Relaxed crystal structures

NiPa2O6 (P42/mnm), relaxed in r2SCAN+U:
{"group": "P4_2/mnm", "cell": {"a": 4.98, "c": 10.167}, "sites": [["Ni", "2a", 0, 0, 0], ["Pa", "4e", 0, 0, 0.3314], ["O", "4f", 0.3087, 0.3087, 0], ["O", "8j", 0.3089, 0.3089, 0.338]]}

NiHfWO6 (P42nm), relaxed in r2SCAN+U:
{"group": "P4_2nm", "cell": {"a": 4.737, "c": 9.18}, "sites": [["Ni", "2a", 0, 0, 0], ["Hf", "2a", 0, 0, 0.328], ["W", "2a", 0, 0, 0.6646], ["O", "4c", 0.3087, 0.3087, 0.011], ["O", "4c", 0.3083, 0.3083, 0.3207], ["O", "4c", 0.288, 0.288, 0.6669]]}
